Relaxed surfaces of TeS2Sr3 (Immm)

Miller indices refer to the conventional cell with roughly a = 4.4 Å, b = 13.3 Å, c = 6.3 Å. A slab's termination, or an adsorbate's site, needn't be the most stable one. Unless it was free, the lattice is the bulk crystal's, which may come from another functional.

A (001) slab (10 S, 15 Sr and 5 Te atoms), relaxed in r2SCAN+rVV10:
30
Lattice="4.384 0 0 0 13.2465 0 0 0 27.9926" pbc="T T F"
Te 0 0 7.469
Sr 2.192 6.623 7.73
S 0 4.483 7.838
S 0 8.763 7.838
Sr 2.192 2.425 7.863
Sr 2.192 10.821 7.863
Sr 0 0 10.769
S 2.192 2.175 10.864
Sr 0 4.231 10.889
Te 2.192 6.623 10.864
Sr 0 9.016 10.889
S 2.192 11.072 10.864
Te 0 0 13.996
Sr 2.192 2.397 13.996
S 0 4.433 13.996
Sr 2.192 6.623 13.996
S 0 8.813 13.996
Sr 2.192 10.85 13.996
S 2.192 2.175 17.129
Sr 0 4.231 17.104
Te 2.192 6.623 17.129
Sr 0 9.016 17.104
S 2.192 11.072 17.129
Sr 0 0 17.224
Sr 2.192 2.425 20.129
Sr 2.192 10.821 20.129
S 0 4.483 20.155
S 0 8.763 20.155
Sr 2.192 6.623 20.263
Te 0 0 20.524

A (130) slab (10 S, 15 Sr and 5 Te atoms), relaxed in r2SCAN+rVV10:
30
Lattice="6.2963 0 0 -3.1482 9.3333 0 0 0 28.1374" pbc="T T F"
Te 0 6.202 7.537
Sr 0 2.914 7.787
S 3.148 9.286 7.916
Sr 3.148 0.115 8.008
S 3.148 3.055 7.955
Sr 3.148 6.128 7.983
Sr 3.148 9.177 10.827
S 3.148 6.178 10.939
Te 0 3.114 10.985
Sr 3.148 3.055 10.979
Sr 0 6.351 11.012
S 0 9.313 10.966
Sr 3.148 6.064 13.907
S 0 6.245 14.034
Te 0 0 14.069
Sr 3.148 0 14.069
S 3.148 3.088 14.104
Sr 0 3.269 14.23
Sr 3.148 2.982 17.125
S 3.148 0.021 17.171
S 0 3.155 17.199
Te 3.148 6.22 17.153
Sr 0 6.279 17.158
Sr 0 0.156 17.311
Sr 0 9.218 20.13
S 0 0.047 20.221
Sr 0 3.205 20.154
S 0 6.278 20.182
Sr 3.148 6.42 20.351
Te 3.148 3.131 20.601
